Relaxed structures from a DFT study of these cases:
- the reaction O-H* + MoO2Cl2 → O-MoO2Cl* + HCl at a full inhibitor layer of (dimethylamino)trimethylsilane (bound by SiMe3(NMe2) + H* → SiC3H9* + C2H7N; 2.0 per nm²), less one molecule per cell, on β-Si3N4(0001) with 6.0 OH and 6.0 NH per nm²
- MoO2Cl2 adsorbed on a full inhibitor layer of (dimethylamino)trimethylsilane (bound by SiMe3(NMe2) + H* → SiC3H9* + C2H7N; 2.0 per nm²), less one molecule per cell, on β-Si3N4(0001) with 6.0 OH and 6.0 NH per nm²
- the reaction O-[C3H9Si]* + MoO2Cl2 → O-MoOCl2(O[C3H9Si])* at a full inhibitor layer of (dimethylamino)trimethylsilane (bound by SiMe3(NMe2) + H* → SiC3H9* + C2H7N; 2.0 per nm²), less one molecule per cell, on β-Si3N4(0001) with 6.0 OH and 6.0 NH per nm²
- the reaction O-[C3H9Si]* + MoO2Cl2 → O-MoOCl2(O[C3H9Si])* at a full inhibitor layer of (dimethylamino)trimethylsilane (bound by SiMe3(NMe2) + H* → SiC3H9* + C2H7N; 2.0 per nm²) on β-Si3N4(0001) with 6.0 OH and 6.0 NH per nm²
- the reaction O-H* + MoO2Cl2 → O-MoO2Cl* + HCl at a full inhibitor layer of (dimethylamino)trimethylsilane (bound by SiMe3(NMe2) + H* → SiC3H9* + C2H7N; 2.0 per nm²) on β-Si3N4(0001) with 6.0 OH and 6.0 NH per nm²
- MoO2Cl2 adsorbed on a full inhibitor layer of (dimethylamino)trimethylsilane (bound by SiMe3(NMe2) + H* → SiC3H9* + C2H7N; 2.0 per nm²) on β-Si3N4(0001) with 6.0 OH and 6.0 NH per nm²

They can include metastable forms and reference structures, such as a clean host or a free molecule. Learned potentials proposed many of the starting structures, and made any amorphous part.

A slab (C9Cl2H60MoN60O11Si48), relaxed in r2SCAN+rVV10 with the first 60 atoms held:
191
Lattice="13.1581 0 0 -6.5791 11.3953 0 0 0 27.5" pbc="T T F"
H 10.907 0.976 6
H 6.859 1.361 6
H 1.971 1.461 6
H 4.328 4.775 6
H 0.28 5.159 6
H 8.55 5.26 6
H -2.251 8.573 6
H 6.859 8.958 6
H 1.971 9.058 6
H 4.546 1.866 6.36
H -0.657 2.727 6.36
H 9.269 3.005 6.359
H -2.033 5.664 6.36
H 5.922 6.525 6.36
H 2.689 6.803 6.359
H 4.546 9.463 6.36
H -0.657 10.323 6.36
H -3.89 10.602 6.359
N 8.772 0 7.197
Si 10.487 0.212 7.197
Si 7.731 1.379 7.197
Si 1.52 2.207 7.197
N -0.203 2.392 7.197
N 4.609 2.426 7.197
N 8.752 2.779 7.197
N 2.193 3.798 7.197
Si 3.908 4.011 7.197
Si 1.152 5.177 7.197
Si 8.099 6.006 7.197
N -1.97 6.225 7.197
N 6.376 6.191 7.197
N 2.173 6.577 7.197
N -4.386 7.597 7.197
Si -2.672 7.809 7.197
Si 7.731 8.975 7.197
Si 1.52 9.804 7.197
N -0.203 9.989 7.197
N 4.609 10.023 7.197
N -4.406 10.375 7.197
N 4.386 0 8.649
N 10.985 1.02 8.649
N 1.97 1.372 8.649
N 6.783 1.406 8.649
Si 5.059 1.591 8.649
Si -1.152 2.42 8.649
Si 9.251 3.586 8.649
N -2.193 3.799 8.649
N 4.406 4.818 8.649
N 0.203 5.205 8.649
N 8.549 5.171 8.649
Si -1.52 5.389 8.649
Si 5.427 6.218 8.649
Si 2.672 7.384 8.649
N 4.386 7.597 8.649
N -2.173 8.617 8.649
N 1.97 8.969 8.649
N 6.782 9.003 8.649
Si 5.059 9.188 8.649
Si -1.152 10.017 8.649
Si -3.908 11.183 8.649
N 8.77 0.002 10.119
Si 10.49 0.2 10.101
Si 7.738 1.392 10.098
Si 1.508 2.21 10.094
N -0.219 2.392 10.098
N 4.616 2.411 10.103
N 8.765 2.789 10.096
N 2.191 3.801 10.119
Si 3.911 3.998 10.102
Si 1.158 5.189 10.1
Si 8.088 6.008 10.095
N -1.961 6.209 10.105
N 6.361 6.191 10.099
N 2.185 6.588 10.096
N -4.388 7.598 10.116
Si -2.667 7.796 10.101
Si 7.738 8.987 10.098
Si 1.508 9.807 10.094
N -0.219 9.989 10.097
N 4.615 10.007 10.103
N -4.393 10.386 10.095
N 1.976 1.384 11.534
N 6.798 1.431 11.55
N 8.556 5.182 11.535
N 1.972 8.979 11.537
N 6.798 9.026 11.549
N 10.982 1 11.555
Si 5.079 1.585 11.568
Si -1.157 2.401 11.565
Si 9.25 3.602 11.555
N 4.404 4.798 11.557
N 0.22 5.225 11.554
Si -1.5 5.383 11.571
Si 5.423 6.198 11.566
Si 2.669 7.399 11.556
N -2.174 8.596 11.555
Si 5.078 9.179 11.566
Si -1.159 9.998 11.562
Si -3.909 11.2 11.552
N -2.19 3.795 11.665
N 4.388 7.591 11.666
N -2.191 11.392 11.663
N -0.135 2.395 12.922
N 6.449 6.192 12.922
N -0.138 10 12.921
Si 10.482 0.227 13.02
Si 7.727 1.344 13.015
Si 1.544 2.213 13
N 4.58 2.445 12.989
N 8.755 2.726 12.958
Si 3.906 4.028 13.025
Si 1.147 5.138 13.021
Si 8.128 6.012 13
N -1.994 6.245 12.992
N 2.171 6.525 12.958
Si -2.673 7.825 13.023
Si 7.729 8.938 13.014
Si 1.54 9.812 12.998
N 4.578 10.04 12.984
N -4.402 10.325 12.957
N -4.374 7.591 13.143
N 2.206 3.79 13.156
N 2.203 11.388 13.152
H 4.084 1.819 13.625
H 9.529 2.651 13.616
H -2.489 5.621 13.632
H 2.943 6.458 13.618
H 4.087 9.414 13.624
H -3.614 10.235 13.596
H -0.59 2.696 13.773
H 5.997 6.504 13.771
H -0.581 10.366 13.753
H 1.87 0.405 14.15
H 6.007 1.963 14.184
H 8.456 4.227 14.205
H -0.567 5.743 14.215
H 1.84 8.025 14.214
H 6.012 9.564 14.18
O 10.959 1.104 14.299
O 2.058 1.353 14.296
O 6.756 1.356 14.329
O 4.384 4.916 14.295
O 0.193 5.148 14.348
O 8.659 5.174 14.305
O -2.212 8.721 14.291
O 2.049 8.971 14.31
O 6.765 8.963 14.333
Si -2.204 8.851 15.946
H -3.089 11.185 15.946
H -1.322 11.177 15.885
Si 10.921 1.042 15.962
Si 4.337 5.005 15.955
H 2.092 6.081 16.038
H 3.388 7.293 15.957
H 0.224 1.236 16.142
H 8.518 1.624 16.115
H 3.324 10.179 16.101
H -0.521 2.828 16.186
H 2.906 2.993 16.222
H 9.531 3.077 16.204
H 6.803 4.818 16.217
H 6.307 6.508 16.167
H -4.633 8.513 16.214
H 0.245 8.613 16.172
H 5.089 10.08 16.249
H -3.781 6.978 16.334
H -0.532 7.034 16.257
C -2.194 10.678 16.317
H 4.615 2.584 16.401
C 3.099 6.328 16.387
C -0.632 1.794 16.53
C 9.448 2.032 16.519
C 6.027 5.517 16.537
C 4.207 10.667 16.522
C 3.858 3.339 16.633
C -3.735 8.034 16.614
C -0.625 8.078 16.566
O -2.092 5.018 16.939
H -2.158 10.848 17.397
H 3.045 6.472 17.469
H -0.564 1.792 17.621
H 9.373 2.03 17.609
H 6.051 5.564 17.63
H 4.119 10.627 17.612
H 3.762 3.374 17.722
H -3.775 8.101 17.703
H -0.569 8.12 17.658
Cl 0.734 4.741 18.502
Mo -1.507 4.874 18.506
O 11.016 3.455 19.134
Cl -2.226 6.589 19.774

A slab (C9Cl2H60MoN60O11Si48), relaxed in r2SCAN+rVV10 with the first 60 atoms held:
191
Lattice="13.1581 0 0 -6.5791 11.3953 0 0 0 27.5" pbc="T T F"
H 10.907 0.976 6
H 6.859 1.361 6
H 1.971 1.461 6
H 4.328 4.775 6
H 0.28 5.159 6
H 8.55 5.26 6
H -2.251 8.573 6
H 6.859 8.958 6
H 1.971 9.058 6
H 4.546 1.866 6.36
H -0.657 2.727 6.36
H 9.269 3.005 6.359
H -2.033 5.664 6.36
H 5.922 6.525 6.36
H 2.689 6.803 6.359
H 4.546 9.463 6.36
H -0.657 10.323 6.36
H -3.89 10.602 6.359
N 8.772 0 7.197
Si 10.487 0.212 7.197
Si 7.731 1.379 7.197
Si 1.52 2.207 7.197
N -0.203 2.392 7.197
N 4.609 2.426 7.197
N 8.752 2.779 7.197
N 2.193 3.798 7.197
Si 3.908 4.011 7.197
Si 1.152 5.177 7.197
Si 8.099 6.006 7.197
N -1.97 6.225 7.197
N 6.376 6.191 7.197
N 2.173 6.577 7.197
N -4.386 7.597 7.197
Si -2.672 7.809 7.197
Si 7.731 8.975 7.197
Si 1.52 9.804 7.197
N -0.203 9.989 7.197
N 4.609 10.023 7.197
N -4.406 10.375 7.197
N 4.386 0 8.649
N 10.985 1.02 8.649
N 1.97 1.372 8.649
N 6.783 1.406 8.649
Si 5.059 1.591 8.649
Si -1.152 2.42 8.649
Si 9.251 3.586 8.649
N -2.193 3.799 8.649
N 4.406 4.818 8.649
N 0.203 5.205 8.649
N 8.549 5.171 8.649
Si -1.52 5.389 8.649
Si 5.427 6.218 8.649
Si 2.672 7.384 8.649
N 4.386 7.597 8.649
N -2.173 8.617 8.649
N 1.97 8.969 8.649
N 6.782 9.003 8.649
Si 5.059 9.188 8.649
Si -1.152 10.017 8.649
Si -3.908 11.183 8.649
N 8.77 0.002 10.117
Si 10.491 0.199 10.101
Si 7.738 1.39 10.098
Si 1.508 2.21 10.094
N -0.219 2.392 10.098
N 4.616 2.41 10.103
N 8.764 2.79 10.095
N 2.191 3.8 10.121
Si 3.911 3.998 10.101
Si 1.159 5.19 10.098
Si 8.087 6.009 10.094
N -1.963 6.209 10.103
N 6.36 6.191 10.098
N 2.186 6.588 10.096
N -4.388 7.599 10.119
Si -2.668 7.797 10.102
Si 7.737 8.988 10.1
Si 1.508 9.807 10.095
N -0.219 9.989 10.098
N 4.618 10.008 10.104
N -4.395 10.387 10.096
N 1.973 1.383 11.537
N 0.219 5.229 11.549
N 8.553 5.183 11.536
N 1.977 8.98 11.535
N 10.983 0.999 11.555
N 6.799 1.429 11.55
Si 5.079 1.582 11.566
Si -1.159 2.4 11.563
Si 9.249 3.603 11.553
N 4.403 4.799 11.555
Si -1.501 5.383 11.568
Si 5.422 6.2 11.564
Si 2.671 7.401 11.554
N -2.176 8.596 11.557
N 6.799 9.023 11.554
Si 5.079 9.182 11.57
Si -1.156 9.996 11.566
Si -3.91 11.197 11.555
N -2.191 3.795 11.663
N 4.388 7.594 11.664
N -2.191 11.389 11.665
N -0.137 2.402 12.921
N 6.442 6.196 12.922
N -0.131 9.991 12.922
Si 10.484 0.229 13.024
Si 7.729 1.342 13.015
Si 1.541 2.216 12.997
N 4.578 2.443 12.983
N 8.756 2.728 12.958
Si 3.904 4.024 13.019
Si 1.148 5.143 13.014
Si 8.121 6.012 13.001
N -2 6.243 12.99
N 2.177 6.525 12.958
Si -2.674 7.826 13.026
Si 7.727 8.937 13.021
Si 1.549 9.81 13
N 4.584 10.043 12.99
N -4.408 10.324 12.958
N 2.205 11.389 13.143
N 2.203 3.792 13.151
N -4.374 7.588 13.157
H 4.087 1.817 13.622
H 9.544 2.639 13.598
H -2.498 5.617 13.625
H 2.952 6.449 13.613
H 4.092 9.42 13.632
H -3.636 10.257 13.617
H -0.582 2.765 13.754
H 5.989 6.506 13.772
H -0.582 10.305 13.771
H 1.845 0.431 14.216
H 6.012 1.965 14.181
H 8.444 4.205 14.156
H -0.576 5.76 14.18
H 1.875 8.023 14.198
H 6.014 9.546 14.215
O 10.945 1.123 14.292
O 2.055 1.377 14.309
O 6.766 1.366 14.335
O 4.381 4.898 14.301
O 0.176 5.156 14.327
O 8.629 5.152 14.302
O -2.195 8.714 14.295
O 6.772 8.949 14.349
O 2.079 8.969 14.303
Si 10.983 1.257 15.948
H -1.296 3.583 15.872
H 10.094 3.593 15.94
H -3.182 11.098 15.938
Si 4.332 4.823 15.962
Si -2.236 8.81 15.954
H -4.48 9.891 16.043
H 0.279 1.035 16.121
H 3.415 2.523 16.077
H 1.905 5.309 16.091
H -0.255 10.304 16.145
H 6.782 5.128 16.198
H 5.96 6.684 16.189
H -3.677 6.81 16.24
H 2.855 6.797 16.237
H 0.228 8.612 16.226
H 8.564 0.923 16.303
H 5.181 2.5 16.255
C 10.99 3.086 16.31
H 2.836 10.777 16.34
H 6.093 10.848 16.252
H -1.969 6.389 16.399
C -3.47 10.14 16.382
C 12.579 0.503 16.543
C 4.27 3.046 16.514
C 2.813 5.741 16.52
C -0.544 9.322 16.531
C 5.891 5.654 16.551
C -2.718 7.149 16.641
C 9.476 0.428 16.65
O 4.454 8.762 16.956
H 11.031 3.26 17.389
H -3.515 10.297 17.463
H 12.652 0.561 17.632
H 4.163 2.997 17.602
H 2.716 5.702 17.608
H 5.933 5.672 17.644
H -0.525 9.388 17.623
H 9.488 0.458 17.743
H -2.8 7.185 17.73
Cl 7.305 8.57 18.483
Mo 5.07 8.779 18.517
O 4.66 10.26 19.186
Cl 4.112 7.163 19.757

A slab (C9Cl2H60MoN60O11Si48), relaxed in r2SCAN+rVV10 with the first 60 atoms held:
191
Lattice="13.1581 0 0 -6.5791 11.3953 0 0 0 27.5" pbc="T T F"
H 10.907 0.976 6
H 6.859 1.361 6
H 1.971 1.461 6
H 4.328 4.775 6
H 0.28 5.159 6
H 8.55 5.26 6
H -2.251 8.573 6
H 6.859 8.958 6
H 1.971 9.058 6
H 4.546 1.866 6.36
H -0.657 2.727 6.36
H 9.269 3.005 6.359
H -2.033 5.664 6.36
H 5.922 6.525 6.36
H 2.689 6.803 6.359
H 4.546 9.463 6.36
H -0.657 10.323 6.36
H -3.89 10.602 6.359
N 8.772 0 7.197
Si 10.487 0.212 7.197
Si 7.731 1.379 7.197
Si 1.52 2.207 7.197
N -0.203 2.392 7.197
N 4.609 2.426 7.197
N 8.752 2.779 7.197
N 2.193 3.798 7.197
Si 3.908 4.011 7.197
Si 1.152 5.177 7.197
Si 8.099 6.006 7.197
N -1.97 6.225 7.197
N 6.376 6.191 7.197
N 2.173 6.577 7.197
N -4.386 7.597 7.197
Si -2.672 7.809 7.197
Si 7.731 8.975 7.197
Si 1.52 9.804 7.197
N -0.203 9.989 7.197
N 4.609 10.023 7.197
N -4.406 10.375 7.197
N 4.386 0 8.649
N 10.985 1.02 8.649
N 1.97 1.372 8.649
N 6.783 1.406 8.649
Si 5.059 1.591 8.649
Si -1.152 2.42 8.649
Si 9.251 3.586 8.649
N -2.193 3.799 8.649
N 4.406 4.818 8.649
N 0.203 5.205 8.649
N 8.549 5.171 8.649
Si -1.52 5.389 8.649
Si 5.427 6.218 8.649
Si 2.672 7.384 8.649
N 4.386 7.597 8.649
N -2.173 8.617 8.649
N 1.97 8.969 8.649
N 6.782 9.003 8.649
Si 5.059 9.188 8.649
Si -1.152 10.017 8.649
Si -3.908 11.183 8.649
N 8.77 0.001 10.118
Si 10.491 0.199 10.101
Si 7.739 1.39 10.098
Si 1.508 2.21 10.094
N -0.219 2.392 10.098
N 4.616 2.411 10.103
N 8.764 2.79 10.096
N 2.191 3.8 10.121
Si 3.911 3.998 10.101
Si 1.159 5.19 10.098
Si 8.087 6.009 10.095
N -1.963 6.21 10.104
N 6.36 6.191 10.099
N 2.186 6.588 10.097
N -4.388 7.599 10.121
Si -2.668 7.797 10.102
Si 7.737 8.988 10.1
Si 1.508 9.807 10.095
N -0.219 9.988 10.099
N 4.619 10.008 10.105
N -4.395 10.387 10.097
N 1.973 1.383 11.538
N 0.219 5.229 11.55
N 8.554 5.182 11.537
N 1.976 8.98 11.536
N 10.983 1 11.556
N 6.798 1.429 11.55
Si 5.079 1.582 11.566
Si -1.159 2.4 11.563
Si 9.249 3.603 11.553
N 4.404 4.8 11.556
Si -1.501 5.383 11.568
Si 5.422 6.201 11.565
Si 2.67 7.401 11.556
N -2.175 8.595 11.559
N 6.799 9.024 11.555
Si 5.08 9.182 11.572
Si -1.156 9.995 11.567
Si -3.91 11.197 11.557
N -2.191 3.795 11.665
N 4.388 7.594 11.667
N -2.191 11.389 11.667
N -0.136 2.401 12.922
N 6.443 6.195 12.923
N -0.132 9.989 12.924
Si 10.483 0.23 13.024
Si 7.729 1.341 13.015
Si 1.542 2.216 12.998
N 4.579 2.443 12.985
N 8.756 2.728 12.959
Si 3.905 4.025 13.019
Si 1.148 5.142 13.014
Si 8.122 6.011 13.002
N -2 6.242 12.99
N 2.176 6.525 12.96
Si -2.674 7.825 13.026
Si 7.728 8.937 13.022
Si 1.548 9.81 13.002
N 4.585 10.045 12.994
N -4.407 10.323 12.959
N 2.205 11.389 13.144
N 2.204 3.793 13.152
N -4.374 7.588 13.159
H 4.086 1.818 13.622
H 9.544 2.636 13.597
H -2.499 5.615 13.624
H 2.951 6.449 13.615
H 4.089 9.421 13.633
H -3.635 10.258 13.619
H -0.58 2.768 13.754
H 5.99 6.507 13.772
H -0.583 10.307 13.771
H 1.846 0.436 14.226
H 6.011 1.962 14.184
H 8.447 4.203 14.155
H -0.575 5.754 14.184
H 1.873 8.026 14.206
H 6.012 9.542 14.212
O 10.939 1.129 14.291
O 2.056 1.382 14.313
O 6.765 1.363 14.336
O 4.382 4.9 14.302
O 0.176 5.149 14.328
O 8.631 5.151 14.302
O -2.195 8.709 14.299
O 6.772 8.948 14.349
O 2.078 8.972 14.307
Si 10.977 1.246 15.948
H -1.33 3.584 15.873
H -3.119 11.116 15.938
H 10.062 3.57 15.979
Si 4.34 4.83 15.962
Si -2.245 8.798 15.958
H -4.454 9.948 16.037
H 0.274 1.04 16.117
H 3.438 2.522 16.09
H 1.912 5.298 16.095
H 6.79 5.153 16.186
H 5.957 6.702 16.185
H 2.849 6.795 16.23
H -3.761 6.85 16.233
H -0.204 10.209 16.16
H 6.1 10.845 16.215
H 8.56 0.888 16.294
H 5.206 2.514 16.256
C 10.973 3.073 16.326
H 0.202 8.497 16.258
H 2.848 10.751 16.338
H -2.071 6.365 16.397
C -3.438 10.167 16.381
C 12.579 0.493 16.529
C 4.291 3.053 16.52
C 2.815 5.74 16.521
C 5.897 5.67 16.545
C 9.476 0.404 16.646
C -2.791 7.153 16.638
C -0.54 9.243 16.551
O 4.449 8.759 16.97
H 11.036 3.239 17.406
H -3.486 10.326 17.462
H 12.654 0.528 17.619
H 4.193 3.006 17.609
H 2.72 5.708 17.609
H 5.945 5.686 17.638
H -0.528 9.316 17.643
H 9.484 0.437 17.738
H -2.876 7.191 17.727
Cl 7.31 8.608 18.481
Mo 5.072 8.783 18.528
O 4.645 10.257 19.201
Cl 4.142 7.152 19.769

A slab (C9H60N60O9Si48), relaxed in r2SCAN+rVV10 with the first 60 atoms held:
186
Lattice="13.1581 0 0 -6.5791 11.3953 0 0 0 25" pbc="T T F"
H 10.907 0.976 6
H 6.859 1.361 6
H 1.971 1.461 6
H 4.328 4.775 6
H 0.28 5.159 6
H 8.55 5.26 6
H -2.251 8.573 6
H 6.859 8.958 6
H 1.971 9.058 6
H 4.546 1.866 6.36
H -0.657 2.727 6.36
H 9.269 3.005 6.359
H -2.033 5.664 6.36
H 5.922 6.525 6.36
H 2.689 6.803 6.359
H 4.546 9.463 6.36
H -0.657 10.323 6.36
H -3.89 10.602 6.359
N 8.772 0 7.197
Si 10.487 0.212 7.197
Si 7.731 1.379 7.197
Si 1.52 2.207 7.197
N -0.203 2.392 7.197
N 4.609 2.426 7.197
N 8.752 2.779 7.197
N 2.193 3.798 7.197
Si 3.908 4.011 7.197
Si 1.152 5.177 7.197
Si 8.099 6.006 7.197
N -1.97 6.225 7.197
N 6.376 6.191 7.197
N 2.173 6.577 7.197
N -4.386 7.597 7.197
Si -2.672 7.809 7.197
Si 7.731 8.975 7.197
Si 1.52 9.804 7.197
N -0.203 9.989 7.197
N 4.609 10.023 7.197
N -4.406 10.375 7.197
N 4.386 0 8.649
N 10.985 1.02 8.649
N 1.97 1.372 8.649
N 6.783 1.406 8.649
Si 5.059 1.591 8.649
Si -1.152 2.42 8.649
Si 9.251 3.586 8.649
N -2.193 3.799 8.649
N 4.406 4.818 8.649
N 0.203 5.205 8.649
N 8.549 5.171 8.649
Si -1.52 5.389 8.649
Si 5.427 6.218 8.649
Si 2.672 7.384 8.649
N 4.386 7.597 8.649
N -2.173 8.617 8.649
N 1.97 8.969 8.649
N 6.782 9.003 8.649
Si 5.059 9.188 8.649
Si -1.152 10.017 8.649
Si -3.908 11.183 8.649
N 8.77 0.001 10.116
Si 10.49 0.2 10.101
Si 7.738 1.391 10.098
Si 1.508 2.209 10.095
N -0.219 2.392 10.099
N 4.617 2.411 10.103
N 8.764 2.789 10.096
N 2.191 3.8 10.119
Si 3.911 3.998 10.101
Si 1.159 5.189 10.098
Si 8.087 6.008 10.095
N -1.963 6.209 10.103
N 6.361 6.19 10.099
N 2.186 6.587 10.095
N 8.77 7.598 10.123
Si -2.668 7.797 10.101
Si 7.738 8.988 10.098
Si 1.508 9.806 10.095
N -0.219 9.988 10.099
N 4.617 10.008 10.103
N -4.394 10.386 10.096
N 1.977 1.383 11.537
N 6.797 1.427 11.55
N 0.218 5.226 11.549
N 8.556 5.181 11.536
N 1.976 8.979 11.535
N 6.797 9.024 11.55
N 10.982 1.001 11.556
Si 5.078 1.585 11.568
Si -1.156 2.4 11.566
Si 9.249 3.6 11.555
N 4.402 4.8 11.555
Si -1.502 5.383 11.567
Si 5.422 6.199 11.565
Si 2.67 7.398 11.554
N -2.178 8.598 11.556
Si 5.078 9.181 11.568
Si -1.157 9.997 11.565
Si -3.909 11.197 11.555
N -2.19 3.794 11.666
N 4.388 7.593 11.666
N -2.191 11.391 11.666
N -0.133 2.39 12.923
N 6.445 6.19 12.922
N -0.134 9.988 12.923
Si 10.483 0.231 13.023
Si 7.725 1.339 13.015
Si 1.546 2.211 13.001
N 4.581 2.449 12.987
N 8.752 2.724 12.957
Si 3.903 4.03 13.023
Si 1.145 5.138 13.015
Si 8.123 6.01 13
N -2 6.247 12.986
N 2.172 6.522 12.957
Si -2.677 7.828 13.023
Si 7.725 8.937 13.016
Si 1.545 9.808 13
N 4.58 10.044 12.987
N -4.406 10.32 12.956
N 2.203 3.791 13.153
N -4.377 7.588 13.155
N 2.203 11.386 13.154
H 4.088 1.823 13.625
H 9.526 2.65 13.613
H -2.493 5.621 13.624
H 2.949 6.44 13.609
H 4.086 9.418 13.624
H -3.632 10.244 13.613
H -0.585 2.704 13.773
H 5.994 6.5 13.773
H -0.586 10.296 13.774
H 1.861 0.423 14.202
H 6.005 1.959 14.18
H 8.436 4.215 14.194
H -0.578 5.758 14.175
H 1.863 8.009 14.179
H 6.007 9.563 14.183
O 10.956 1.12 14.295
O 2.07 1.368 14.307
O 6.756 1.356 14.331
O 4.372 4.923 14.294
O 0.172 5.153 14.327
O 8.64 5.161 14.306
O -2.206 8.719 14.295
O 2.064 8.955 14.301
O 6.756 8.957 14.332
Si 10.911 1.138 15.959
Si 4.367 4.936 15.958
Si -2.219 8.708 15.96
H 8.536 1.877 16.062
H 9.646 3.259 16.144
H 1.924 5.38 16.14
H 6.806 5.389 16.131
H -3.205 6.44 16.139
H 5.883 6.894 16.11
H 0.24 8.996 16.148
H -4.631 9.3 16.137
H 3.253 10.306 16.129
H 0.219 1.279 16.211
H 3.535 2.611 16.163
H -0.495 2.892 16.155
H 2.856 6.886 16.199
H -0.576 10.56 16.164
H -3.608 10.747 16.208
H 5.304 2.663 16.303
H -1.435 6.371 16.264
H 5.006 10.183 16.362
C -0.639 1.875 16.534
C 9.488 2.226 16.47
C 2.84 5.84 16.521
C 5.889 5.865 16.486
C -2.324 6.944 16.548
C -0.643 9.525 16.514
C -3.691 9.701 16.523
C 4.377 3.178 16.571
C 4.123 10.792 16.579
H -0.616 1.932 17.625
H 9.395 2.249 17.56
H 2.781 5.845 17.613
H 5.941 5.923 17.577
H -2.396 6.907 17.639
H -0.59 9.549 17.606
H -3.753 9.703 17.615
H 4.296 3.151 17.661
H 3.983 10.787 17.663

A slab (C9H60N60O9Si48), relaxed in r2SCAN+rVV10 with the first 60 atoms held:
186
Lattice="13.1581 0 0 -6.5791 11.3953 0 0 0 25" pbc="T T F"
H 10.907 0.976 6
H 6.859 1.361 6
H 1.971 1.461 6
H 4.328 4.775 6
H 0.28 5.159 6
H 8.55 5.26 6
H -2.251 8.573 6
H 6.859 8.958 6
H 1.971 9.058 6
H 4.546 1.866 6.36
H -0.657 2.727 6.36
H 9.269 3.005 6.359
H -2.033 5.664 6.36
H 5.922 6.525 6.36
H 2.689 6.803 6.359
H 4.546 9.463 6.36
H -0.657 10.323 6.36
H -3.89 10.602 6.359
N 8.772 0 7.197
Si 10.487 0.212 7.197
Si 7.731 1.379 7.197
Si 1.52 2.207 7.197
N -0.203 2.392 7.197
N 4.609 2.426 7.197
N 8.752 2.779 7.197
N 2.193 3.798 7.197
Si 3.908 4.011 7.197
Si 1.152 5.177 7.197
Si 8.099 6.006 7.197
N -1.97 6.225 7.197
N 6.376 6.191 7.197
N 2.173 6.577 7.197
N -4.386 7.597 7.197
Si -2.672 7.809 7.197
Si 7.731 8.975 7.197
Si 1.52 9.804 7.197
N -0.203 9.989 7.197
N 4.609 10.023 7.197
N -4.406 10.375 7.197
N 4.386 0 8.649
N 10.985 1.02 8.649
N 1.97 1.372 8.649
N 6.783 1.406 8.649
Si 5.059 1.591 8.649
Si -1.152 2.42 8.649
Si 9.251 3.586 8.649
N -2.193 3.799 8.649
N 4.406 4.818 8.649
N 0.203 5.205 8.649
N 8.549 5.171 8.649
Si -1.52 5.389 8.649
Si 5.427 6.218 8.649
Si 2.672 7.384 8.649
N 4.386 7.597 8.649
N -2.173 8.617 8.649
N 1.97 8.969 8.649
N 6.782 9.003 8.649
Si 5.059 9.188 8.649
Si -1.152 10.017 8.649
Si -3.908 11.183 8.649
N 8.766 -0.001 10.117
Si 10.485 0.203 10.1
Si 7.737 1.389 10.098
Si 1.508 2.21 10.095
N -0.218 2.392 10.098
N 4.614 2.41 10.104
N 8.761 2.789 10.094
N 2.191 3.8 10.121
Si 3.91 3.999 10.101
Si 1.16 5.192 10.098
Si 8.092 6.007 10.091
N -1.958 6.211 10.104
N 6.364 6.189 10.099
N 2.186 6.59 10.098
N -4.383 7.596 10.115
Si -2.665 7.796 10.1
Si 7.738 8.981 10.098
Si 1.507 9.804 10.099
N -0.221 9.987 10.099
N 4.62 10.012 10.104
N -4.397 10.385 10.097
N 10.952 1.025 11.544
N 1.976 1.383 11.537
N 6.795 1.431 11.549
N 0.221 5.226 11.549
N 8.57 5.181 11.528
N 1.974 8.98 11.542
Si 5.075 1.581 11.567
Si -1.162 2.399 11.56
Si 9.254 3.596 11.55
N 4.398 4.801 11.559
Si -1.498 5.381 11.566
Si 5.419 6.204 11.56
Si 2.673 7.404 11.559
N -2.174 8.596 11.557
N 6.799 8.993 11.552
Si 5.077 9.189 11.573
Si -1.153 9.997 11.568
Si -3.914 11.196 11.556
N -2.189 3.796 11.664
N 4.39 7.595 11.658
N -2.195 11.388 11.672
N -0.14 2.389 12.918
N 6.442 6.168 12.921
N -0.126 10.001 12.921
N 4.617 10.094 12.946
Si 10.487 0.236 13.017
Si 7.725 1.344 13.014
Si 1.537 2.209 13.001
N 4.575 2.444 12.987
N 8.747 2.737 12.962
Si 3.895 4.024 13.018
Si 1.146 5.139 13.016
Si 8.124 5.997 12.988
N -1.996 6.241 12.989
N 2.175 6.521 12.957
Si -2.676 7.82 13.017
Si 7.721 8.926 13.007
Si 1.561 9.812 13.013
N -4.423 10.319 12.96
N 8.782 7.575 13.136
N 8.784 0.002 13.155
N 2.199 3.787 13.161
H 4.078 1.816 13.62
H 9.533 2.635 13.601
H -2.495 5.612 13.618
H 2.941 6.465 13.624
H -3.642 10.237 13.607
H -0.597 2.69 13.769
H 5.929 6.161 13.792
H 4.651 9.557 13.805
H -0.567 10.377 13.752
H 1.832 0.413 14.182
H 5.993 1.954 14.171
H 8.446 4.209 14.179
H -0.575 5.762 14.169
H 1.821 8.023 14.213
O 10.939 1.142 14.291
O 2.051 1.355 14.307
O 6.751 1.36 14.327
O 4.374 4.907 14.303
O 0.17 5.151 14.325
O 8.617 5.162 14.313
O -2.232 8.708 14.299
O 2.021 8.967 14.338
O 6.774 8.947 14.358
H 7.023 8.25 14.973
H -1.115 11.077 15.924
Si 10.956 1.096 15.952
Si 4.335 4.904 15.967
Si -2.152 8.809 15.95
H -2.877 11.184 15.953
H 0.227 1.594 16.12
H -0.722 3.08 16.15
H 6.721 5.639 16.078
H 0.251 8.287 16.08
H 3.566 10.159 16.134
H 5.338 10.225 16.1
H 8.507 1.466 16.184
H 3.703 2.525 16.157
H 1.865 5.159 16.157
H 2.676 6.728 16.216
H 5.588 7.01 16.159
H -3.952 7.122 16.234
H 5.461 2.713 16.307
H 9.392 2.995 16.265
H -0.7 6.816 16.309
C -2.019 10.625 16.341
C -0.696 2.042 16.497
C 2.745 5.683 16.536
C 5.767 5.981 16.489
C -0.654 7.883 16.541
H -4.567 8.766 16.495
C 4.44 10.712 16.493
C 9.414 1.943 16.565
C 4.497 3.154 16.573
C -3.72 8.097 16.673
H -1.993 10.79 17.422
H -0.633 2.069 17.589
H 2.695 5.681 17.628
H 5.864 6.009 17.577
H -0.546 7.977 17.625
H 4.463 10.633 17.583
H 9.373 1.921 17.658
H 4.407 3.112 17.662
H -3.633 7.967 17.755
